Relaxed surfaces of Co5Pt5Ni2 (P21/m)

Miller indices refer to the conventional cell with roughly a = 4.5 Å, b = 12.9 Å, c = 5.3 Å, beta = 90.2°. A slab's termination, or an adsorbate's site, needn't be the most stable one. Unless it was free, the lattice is the bulk crystal's, which may come from another functional.

A (010) slab (10 Co, 4 Ni and 10 Pt atoms, net moment 28.3 μB), relaxed in r2SCAN:
24
Lattice="4.4682 0 0 0.0024 5.398 0 0 0 24.9261" pbc="T T F"
Pt 0.803 2.721 7.117
Pt 0.882 5.395 7.14
Co 3.107 1.321 7.242
Ni 3.123 4.119 7.203
Co 0.181 1.314 9.245
Co 0.165 4.109 9.233
Co 2.464 0 9.255
Pt 2.449 2.715 9.266
Co 3.129 1.306 11.263
Ni 3.132 4.092 11.316
Pt 0.873 2.701 11.423
Pt 0.918 5.396 11.379
Pt 3.553 0.002 13.547
Pt 3.597 2.697 13.503
Ni 1.339 1.306 13.61
Co 1.341 4.092 13.663
Co 2.004 0 15.671
Co 4.305 1.289 15.693
Pt 2.022 2.683 15.66
Co 4.29 4.084 15.681
Ni 1.348 1.279 17.723
Co 1.364 4.077 17.684
Pt 3.588 0.003 17.786
Pt 3.668 2.677 17.809

A (100) slab (30 Co, 12 Ni and 30 Pt atoms, net moment 84.9 μB), relaxed in r2SCAN:
72
Lattice="5.398 0 0 0 12.845 0 0 0 27.2057" pbc="T T F"
Pt 2.715 9.634 7.137
Co 5.395 9.634 7.321
Ni 4.093 7.578 7.831
Ni 4.093 11.69 7.831
Co 1.357 7.595 7.863
Co 1.357 11.672 7.863
Pt 0.011 1.061 8.229
Pt 0.011 5.361 8.229
Pt 2.726 1.082 8.291
Pt 2.726 5.34 8.291
Co 1.333 3.211 8.871
Co 4.149 3.211 8.926
Co 1.375 9.634 9.326
Co 4.045 9.634 9.308
Pt 2.717 7.442 10.066
Pt 0.005 7.545 10.087
Pt 0.005 11.722 10.087
Pt 2.717 11.825 10.066
Ni 1.291 1.154 10.438
Co 4.151 1.211 10.436
Co 4.151 5.212 10.436
Ni 1.291 5.268 10.438
Co 0.019 3.211 11.116
Pt 2.695 3.211 11.101
Pt 2.717 9.634 11.615
Co 0.009 9.634 11.673
Co 1.313 7.609 12.284
Ni 4.09 7.576 12.292
Co 1.313 11.658 12.284
Ni 4.09 11.691 12.292
Pt 2.696 1.045 12.695
Pt 5.397 1.082 12.682
Pt 5.397 5.341 12.682
Pt 2.696 5.377 12.695
Co 1.294 3.211 13.391
Co 4.088 3.211 13.382
Co 1.314 9.634 13.824
Co 4.108 9.634 13.815
Pt 0.005 7.504 14.524
Pt 2.706 7.468 14.51
Pt 0.005 11.763 14.524
Pt 2.706 11.8 14.51
Ni 1.312 1.154 14.913
Co 4.089 1.187 14.922
Co 4.089 5.236 14.922
Ni 1.312 5.269 14.913
Co 5.393 3.211 15.533
Pt 2.685 3.211 15.591
Pt 2.707 9.634 16.104
Co 5.383 9.634 16.089
Co 1.251 7.633 16.77
Ni 4.111 7.577 16.767
Co 1.251 11.634 16.77
Ni 4.111 11.691 16.767
Pt 2.685 1.02 17.14
Pt 5.397 1.123 17.119
Pt 5.397 5.3 17.119
Pt 2.685 5.403 17.14
Co 1.357 3.211 17.897
Co 4.027 3.211 17.879
Co 1.253 9.634 18.279
Co 4.07 9.634 18.335
Pt 2.676 7.505 18.914
Pt 2.676 11.762 18.914
Pt 5.391 7.484 18.977
Pt 5.391 11.784 18.977
Co 4.045 1.173 19.343
Co 4.045 5.25 19.343
Ni 1.309 1.155 19.375
Ni 1.309 5.267 19.375
Co 0.007 3.211 19.885
Pt 2.687 3.211 20.069
